Relaxed crystal structures

Al5Si (Cmmm), relaxed in r2SCAN:
{"group": "Cmmm", "cell": {"a": 3.966, "b": 11.783, "c": 3.981}, "sites": [["Al", "2a", 0, 0, 0], ["Al", "4i", 0, 0.3343, 0], ["Al", "4j", 0, 0.1661, 0.5], ["Si", "2c", 0.5, 0, 0.5]]}

GdDyC4 (Cmmm), relaxed in PBEsol:
{"group": "Cmmm", "cell": {"a": 5.147, "b": 6.186, "c": 5.146}, "sites": [["Gd", "2a", 0, 0, 0], ["Dy", "2c", 0.5, 0, 0.5], ["C", "4i", 0, 0.395, 0], ["C", "4j", 0, 0.1051, 0.5]]}

YGe2 (Cmmm), relaxed in r2SCAN:
{"group": "Cmmm", "cell": {"a": 3.912, "b": 16.53, "c": 3.987}, "sites": [["Y", "4i", 0, 0.3611, 0], ["Ge", "2a", 0, 0, 0], ["Ge", "2c", 0.5, 0, 0.5], ["Ge", "4j", 0, 0.203, 0.5]]}
